Relaxed structures from a DFT study of CO2 adsorbed on amorphous HfO2 with 6.7 OH per nm²

They can include metastable forms and reference structures, such as a clean host or a free molecule. Learned potentials proposed many of the starting structures, and made any amorphous part.

A slab (CH14Hf28O65), relaxed in r2SCAN+rVV10 with the first 49 atoms held:
108
Lattice="11.0452 0 0 -0.3012 10.8186 0 0 0 30" pbc="T T F"
H 3.936 6.808 5
O 4.146 7.473 5.655
H 0.503 1.544 6.021
H 2.618 3.776 6.006
O 1.034 0.885 6.479
O 1.971 3.436 6.627
H 6.892 8.544 6.691
O 1.544 9.102 6.869
O 9.528 8.735 7.066
Hf 3.057 7.979 7.209
H 4.377 10.627 7.22
O 2.018 6.307 7.3
O 4.565 9.685 7.311
O 6.901 8.257 7.61
Hf -0.088 9.996 7.559
O 10.165 4.413 7.75
Hf 2.333 1.742 7.914
O 4.261 1.958 7.916
Hf 1.026 4.792 7.981
H 6.879 6.044 7.958
O 9.872 0.572 8.287
O 6.962 5.309 8.578
O 7.571 2.533 8.751
Hf 8.725 8.243 8.782
O 1.72 0.124 8.932
Hf 5.617 9.168 9.042
O 1.548 3.061 9.13
Hf 8.717 4.309 9.109
O 3.958 7.954 9.117
Hf 5.618 2.347 9.356
O 9.403 6.454 9.389
O 10.53 9.066 9.431
O 5.564 0.263 9.567
Hf 8.797 1.012 9.78
O 7.66 9.826 9.836
O 0.983 5.385 9.872
O 5.046 4.194 9.951
O 6.887 7.56 9.973
O 9.74 2.813 10.215
Hf 6.206 5.764 10.69
O 1.466 8.172 10.661
Hf 0.733 10.249 10.7
Hf -0.152 6.857 10.828
Hf 0.517 3.438 10.92
O 7.726 4.499 10.956
O 4.279 2.079 11.061
O 6.846 1.814 11.203
Hf 3.387 7.977 11.179
O 5.192 9.052 11.168
O 9.957 0.163 11.263
O 0.984 1.475 11.341
O 4.174 6.113 11.329
O 2.797 10.174 11.55
Hf 5.157 0.301 11.634
O 10.294 5.04 11.591
Hf 7.384 8.697 11.745
Hf 4.027 4.004 11.764
O 9.406 8.092 11.79
O 2.092 3.871 12.158
O 6.733 6.886 12.469
O 6.69 10.458 12.49
Hf 7.479 3.124 12.612
O 5.771 4.24 12.611
O 0.449 9.906 12.73
O 0.389 6.87 12.917
Hf 10.787 1.065 12.986
O -0.069 3.156 13.204
O 3.02 8.107 13.242
O 8.859 1.72 13.254
O 4.43 0.157 13.526
Hf 10.222 5.149 13.577
O 8.278 4.697 13.802
Hf 10.158 8.592 13.752
O 7.946 8.767 13.835
Hf 2.253 10.077 13.758
H 5.794 4.864 13.928
O 3.201 5.195 14.017
Hf 7.915 0.13 14.143
O 1.564 1.221 14.088
O 6.563 1.862 14.095
Hf 1.857 3.331 14.159
O 3.895 2.853 14.311
Hf 7.418 6.692 14.377
Hf 1.928 6.799 14.374
O 9.636 10.521 14.409
O 9.458 6.835 14.616
O 0.747 5.047 14.812
O 5.878 5.307 14.847
O 0.993 8.615 14.857
Hf 4.928 1.319 15.089
O 3.129 10.658 15.701
O 6.251 10.701 15.714
Hf 4.185 4.668 15.806
O 6.638 7.646 15.954
H 6.155 9.773 16.001
O 10.603 2.124 16.207
O 2.951 6.449 16.17
O 2.34 3.582 16.252
H 2.52 10.691 16.446
H 6.049 7.144 16.537
C 0.197 1.251 16.636
O 5.041 2.8 16.613
H 1.665 4.164 16.62
H 3.151 6.913 16.986
O 0.814 0.395 17.114
H 5.458 2.804 17.476
O 4.906 5.532 17.49
H 5.646 5.206 18.004

A slab (CH14Hf28O65), relaxed in r2SCAN+rVV10 with the first 49 atoms held:
108
Lattice="11.0452 0 0 -0.3012 10.8186 0 0 0 30" pbc="T T F"
H 3.936 6.808 5
O 4.146 7.473 5.655
H 0.503 1.544 6.021
H 2.618 3.776 6.006
O 1.034 0.885 6.479
O 1.971 3.436 6.627
H 6.892 8.544 6.691
O 1.544 9.102 6.869
O 9.528 8.735 7.066
Hf 3.057 7.979 7.209
H 4.377 10.627 7.22
O 2.018 6.307 7.3
O 4.565 9.685 7.311
O 6.901 8.257 7.61
Hf -0.088 9.996 7.559
O 10.165 4.413 7.75
Hf 2.333 1.742 7.914
O 4.261 1.958 7.916
Hf 1.026 4.792 7.981
H 6.879 6.044 7.958
O 9.872 0.572 8.287
O 6.962 5.309 8.578
O 7.571 2.533 8.751
Hf 8.725 8.243 8.782
O 1.72 0.124 8.932
Hf 5.617 9.168 9.042
O 1.548 3.061 9.13
Hf 8.717 4.309 9.109
O 3.958 7.954 9.117
Hf 5.618 2.347 9.356
O 9.403 6.454 9.389
O 10.53 9.066 9.431
O 5.564 0.263 9.567
Hf 8.797 1.012 9.78
O 7.66 9.826 9.836
O 0.983 5.385 9.872
O 5.046 4.194 9.951
O 6.887 7.56 9.973
O 9.74 2.813 10.215
Hf 6.206 5.764 10.69
O 1.466 8.172 10.661
Hf 0.733 10.249 10.7
Hf -0.152 6.857 10.828
Hf 0.517 3.438 10.92
O 7.726 4.499 10.956
O 4.279 2.079 11.061
O 6.846 1.814 11.203
Hf 3.387 7.977 11.179
O 5.192 9.052 11.168
O 9.973 0.159 11.248
O 0.987 1.482 11.34
O 4.175 6.114 11.329
O 2.797 10.175 11.548
Hf 5.162 0.299 11.635
O 10.296 5.038 11.595
Hf 4.027 4.001 11.771
O 9.406 8.093 11.793
Hf 7.382 8.704 11.754
O 2.085 3.881 12.16
O 6.744 6.886 12.472
O 6.688 10.462 12.514
Hf 7.486 3.129 12.597
O 5.78 4.257 12.596
O 0.451 9.902 12.728
O 0.392 6.87 12.919
Hf 10.789 1.061 12.982
O 8.856 1.715 13.21
O -0.074 3.152 13.233
O 3.017 8.11 13.244
O 4.424 0.154 13.525
Hf 10.229 5.153 13.58
O 8.294 4.671 13.828
Hf 10.154 8.596 13.751
O 7.946 8.767 13.845
Hf 2.245 10.082 13.756
H 5.801 4.87 13.903
O 3.2 5.211 14.01
O 1.573 1.228 14.067
O 6.565 1.892 14.102
Hf 7.924 0.153 14.168
Hf 1.863 3.323 14.155
O 3.909 2.869 14.261
Hf 7.419 6.697 14.385
Hf 1.927 6.805 14.378
O 9.635 10.523 14.383
O 9.459 6.834 14.618
O 0.745 5.044 14.825
O 5.885 5.303 14.829
O 0.992 8.621 14.862
Hf 4.92 1.326 15.07
O 3.103 10.687 15.705
O 6.199 10.684 15.683
Hf 4.193 4.678 15.784
O 6.615 7.654 15.945
H 6.095 9.749 15.947
O 8.691 1.935 16.154
O 2.362 3.579 16.24
O 2.957 6.446 16.176
H 2.491 10.748 16.443
C 8.315 2.974 16.52
H 6.032 7.148 16.531
O 5.047 2.794 16.605
H 1.693 4.16 16.62
O 7.975 4.002 16.929
H 3.168 6.914 16.988
O 4.941 5.513 17.471
H 5.155 2.781 17.558
H 5.756 5.184 17.858

A slab (CH14Hf28O65), relaxed in r2SCAN+rVV10 with the first 49 atoms held:
108
Lattice="11.0452 0 0 -0.3012 10.8186 0 0 0 30" pbc="T T F"
H 3.936 6.808 5
O 4.146 7.473 5.655
H 0.503 1.544 6.021
H 2.618 3.776 6.006
O 1.034 0.885 6.479
O 1.971 3.436 6.627
H 6.892 8.544 6.691
O 1.544 9.102 6.869
O 9.528 8.735 7.066
Hf 3.057 7.979 7.209
H 4.377 10.627 7.22
O 2.018 6.307 7.3
O 4.565 9.685 7.311
O 6.901 8.257 7.61
Hf -0.088 9.996 7.559
O 10.165 4.413 7.75
Hf 2.333 1.742 7.914
O 4.261 1.958 7.916
Hf 1.026 4.792 7.981
H 6.879 6.044 7.958
O 9.872 0.572 8.287
O 6.962 5.309 8.578
O 7.571 2.533 8.751
Hf 8.725 8.243 8.782
O 1.72 0.124 8.932
Hf 5.617 9.168 9.042
O 1.548 3.061 9.13
Hf 8.717 4.309 9.109
O 3.958 7.954 9.117
Hf 5.618 2.347 9.356
O 9.403 6.454 9.389
O 10.53 9.066 9.431
O 5.564 0.263 9.567
Hf 8.797 1.012 9.78
O 7.66 9.826 9.836
O 0.983 5.385 9.872
O 5.046 4.194 9.951
O 6.887 7.56 9.973
O 9.74 2.813 10.215
Hf 6.206 5.764 10.69
O 1.466 8.172 10.661
Hf 0.733 10.249 10.7
Hf -0.152 6.857 10.828
Hf 0.517 3.438 10.92
O 7.726 4.499 10.956
O 4.279 2.079 11.061
O 6.846 1.814 11.203
Hf 3.387 7.977 11.179
O 5.192 9.052 11.168
O 9.942 0.166 11.268
O 0.976 1.473 11.334
O 4.176 6.112 11.332
O 2.789 10.172 11.54
Hf 5.161 0.302 11.636
O 10.293 5.041 11.589
Hf 7.382 8.703 11.749
Hf 4.028 4.003 11.773
O 9.401 8.092 11.791
O 2.091 3.87 12.159
O 6.736 6.885 12.47
O 6.691 10.463 12.505
Hf 7.479 3.117 12.613
O 5.779 4.24 12.613
O 0.439 9.901 12.724
O 0.386 6.875 12.914
Hf 10.777 1.059 12.98
O -0.075 3.155 13.202
O 3.016 8.112 13.24
O 8.858 1.73 13.305
O 4.4 0.16 13.515
Hf 10.226 5.152 13.573
O 8.287 4.679 13.819
Hf 10.152 8.59 13.752
O 7.94 8.761 13.845
Hf 2.235 10.078 13.751
H 5.809 4.848 13.931
O 3.214 5.205 14.007
O 1.551 1.224 14.071
O 6.542 1.854 14.088
Hf 7.901 0.119 14.181
Hf 1.855 3.317 14.157
O 3.892 2.857 14.284
Hf 7.414 6.687 14.375
Hf 1.931 6.798 14.369
O 9.632 10.515 14.399
O 9.454 6.831 14.618
O 0.757 5.054 14.796
O 5.892 5.289 14.852
O 0.987 8.613 14.858
Hf 4.911 1.309 15.078
O 6.133 10.607 15.642
O 3.085 10.671 15.699
Hf 4.182 4.667 15.792
O 6.604 7.644 15.939
H 6.03 9.667 15.888
O 10.398 2.883 16.238
O 2.351 3.584 16.239
O 2.957 6.451 16.165
O 8.547 1.488 16.336
C 9.477 2.186 16.27
H 2.473 10.725 16.438
H 6.02 7.135 16.52
O 5.034 2.79 16.603
H 1.668 4.144 16.625
H 3.161 6.911 16.983
H 5.335 2.778 17.513
O 4.903 5.519 17.488
H 5.661 5.186 17.971

A slab (CH14Hf28O65), relaxed in r2SCAN+rVV10 with the first 49 atoms held:
108
Lattice="11.0452 0 0 -0.3012 10.8186 0 0 0 30" pbc="T T F"
H 3.936 6.808 5
O 4.146 7.473 5.655
H 0.503 1.544 6.021
H 2.618 3.776 6.006
O 1.034 0.885 6.479
O 1.971 3.436 6.627
H 6.892 8.544 6.691
O 1.544 9.102 6.869
O 9.528 8.735 7.066
Hf 3.057 7.979 7.209
H 4.377 10.627 7.22
O 2.018 6.307 7.3
O 4.565 9.685 7.311
O 6.901 8.257 7.61
Hf -0.088 9.996 7.559
O 10.165 4.413 7.75
Hf 2.333 1.742 7.914
O 4.261 1.958 7.916
Hf 1.026 4.792 7.981
H 6.879 6.044 7.958
O 9.872 0.572 8.287
O 6.962 5.309 8.578
O 7.571 2.533 8.751
Hf 8.725 8.243 8.782
O 1.72 0.124 8.932
Hf 5.617 9.168 9.042
O 1.548 3.061 9.13
Hf 8.717 4.309 9.109
O 3.958 7.954 9.117
Hf 5.618 2.347 9.356
O 9.403 6.454 9.389
O 10.53 9.066 9.431
O 5.564 0.263 9.567
Hf 8.797 1.012 9.78
O 7.66 9.826 9.836
O 0.983 5.385 9.872
O 5.046 4.194 9.951
O 6.887 7.56 9.973
O 9.74 2.813 10.215
Hf 6.206 5.764 10.69
O 1.466 8.172 10.661
Hf 0.733 10.249 10.7
Hf -0.152 6.857 10.828
Hf 0.517 3.438 10.92
O 7.726 4.499 10.956
O 4.279 2.079 11.061
O 6.846 1.814 11.203
Hf 3.387 7.977 11.179
O 5.192 9.052 11.168
O 9.948 0.156 11.268
O 0.971 1.471 11.335
O 4.176 6.111 11.329
O 2.797 10.168 11.549
Hf 5.156 0.303 11.635
O 10.301 5.035 11.6
Hf 7.389 8.703 11.738
Hf 4.027 4.011 11.771
O 9.412 8.085 11.781
O 2.093 3.829 12.153
O 6.737 6.889 12.472
O 6.686 10.458 12.489
Hf 7.475 3.126 12.62
O 5.765 4.243 12.643
O 0.454 9.897 12.727
O 0.393 6.869 12.919
Hf 10.787 1.057 12.989
O -0.075 3.152 13.238
O 3.032 8.094 13.24
O 8.861 1.727 13.259
O 4.418 0.171 13.523
Hf 10.222 5.158 13.584
Hf 10.166 8.588 13.745
O 8.275 4.704 13.802
O 7.969 8.774 13.805
Hf 2.253 10.076 13.758
H 5.813 4.887 13.968
O 3.209 5.139 13.971
Hf 7.925 0.126 14.136
O 1.576 1.212 14.064
O 6.563 1.855 14.096
Hf 1.85 3.305 14.156
O 3.894 2.834 14.361
Hf 7.41 6.723 14.379
Hf 1.955 6.792 14.384
O 9.642 10.518 14.395
O 9.45 6.842 14.623
O 0.759 5.057 14.813
O 5.878 5.336 14.893
O 1.011 8.597 14.857
Hf 4.955 1.275 15.115
Hf 4.166 4.595 15.742
O 3.141 10.62 15.697
O 6.263 10.674 15.697
O 6.601 7.803 15.855
H 6.202 9.726 15.95
O 3.067 6.423 16.124
O 2.321 3.594 16.248
H 5.948 7.531 16.514
H 2.619 10.538 16.5
O 5.059 2.768 16.598
H 1.658 4.182 16.627
H 3.482 6.985 16.821
H 5.506 2.907 17.435
O 4.904 5.129 17.697
O 4.654 7.349 17.989
C 4.955 6.221 18.381
O 5.392 6.088 19.647
H 5.582 5.153 19.789

A slab (CH14Hf28O65), relaxed in r2SCAN+rVV10 with the first 49 atoms held:
108
Lattice="11.0452 0 0 -0.3012 10.8186 0 0 0 30" pbc="T T F"
H 3.936 6.808 5
O 4.146 7.473 5.655
H 0.503 1.544 6.021
H 2.618 3.776 6.006
O 1.034 0.885 6.479
O 1.971 3.436 6.627
H 6.892 8.544 6.691
O 1.544 9.102 6.869
O 9.528 8.735 7.066
Hf 3.057 7.979 7.209
H 4.377 10.627 7.22
O 2.018 6.307 7.3
O 4.565 9.685 7.311
O 6.901 8.257 7.61
Hf -0.088 9.996 7.559
O 10.165 4.413 7.75
Hf 2.333 1.742 7.914
O 4.261 1.958 7.916
Hf 1.026 4.792 7.981
H 6.879 6.044 7.958
O 9.872 0.572 8.287
O 6.962 5.309 8.578
O 7.571 2.533 8.751
Hf 8.725 8.243 8.782
O 1.72 0.124 8.932
Hf 5.617 9.168 9.042
O 1.548 3.061 9.13
Hf 8.717 4.309 9.109
O 3.958 7.954 9.117
Hf 5.618 2.347 9.356
O 9.403 6.454 9.389
O 10.53 9.066 9.431
O 5.564 0.263 9.567
Hf 8.797 1.012 9.78
O 7.66 9.826 9.836
O 0.983 5.385 9.872
O 5.046 4.194 9.951
O 6.887 7.56 9.973
O 9.74 2.813 10.215
Hf 6.206 5.764 10.69
O 1.466 8.172 10.661
Hf 0.733 10.249 10.7
Hf -0.152 6.857 10.828
Hf 0.517 3.438 10.92
O 7.726 4.499 10.956
O 4.279 2.079 11.061
O 6.846 1.814 11.203
Hf 3.387 7.977 11.179
O 5.192 9.052 11.168
O 9.938 0.173 11.272
O 0.97 1.473 11.336
O 4.17 6.115 11.326
O 10.29 5.036 11.584
O 2.787 10.181 11.553
Hf 5.176 0.309 11.65
Hf 4.022 4.007 11.76
O 9.402 8.098 11.816
Hf 7.381 8.683 11.761
O 2.087 3.862 12.158
O 6.761 6.859 12.469
O 6.705 10.446 12.505
Hf 7.462 3.121 12.603
O 5.769 4.271 12.598
O 0.438 9.9 12.727
O 0.409 6.852 12.902
Hf 10.773 1.059 12.988
O -0.079 3.15 13.213
O 3.018 8.107 13.24
O 8.846 1.738 13.32
O 4.438 0.102 13.539
Hf 10.244 5.142 13.568
O 8.281 4.709 13.813
Hf 10.159 8.598 13.769
Hf 2.242 10.082 13.756
O 6.471 1.856 13.946
H 5.723 4.956 13.88
O 7.886 8.718 13.9
O 3.187 5.195 13.998
O 1.558 1.222 14.062
Hf 7.897 0.139 14.174
Hf 1.851 3.321 14.158
O 3.883 2.873 14.307
Hf 7.479 6.629 14.377
Hf 1.934 6.798 14.364
O 9.607 10.506 14.378
O 9.503 6.818 14.594
O 0.75 5.036 14.821
O 5.822 5.389 14.806
O 0.985 8.614 14.853
Hf 4.918 1.327 15.075
O 3.1 10.7 15.701
O 6.616 0.192 15.805
Hf 4.179 4.657 15.78
O 3.031 6.496 16.127
O 2.364 3.568 16.243
O 7.084 7.167 16.294
H 6.515 10.325 16.506
H 2.518 10.741 16.465
O 5.131 2.84 16.553
H 1.696 4.101 16.689
H 3.118 6.922 16.983
H 5.853 2.88 17.183
C 6.747 8.055 17.181
O 7.254 9.175 17.257
O 4.764 5.354 17.623
H 5.471 6.764 17.835
O 5.806 7.694 18.035
H 5.095 4.759 18.298
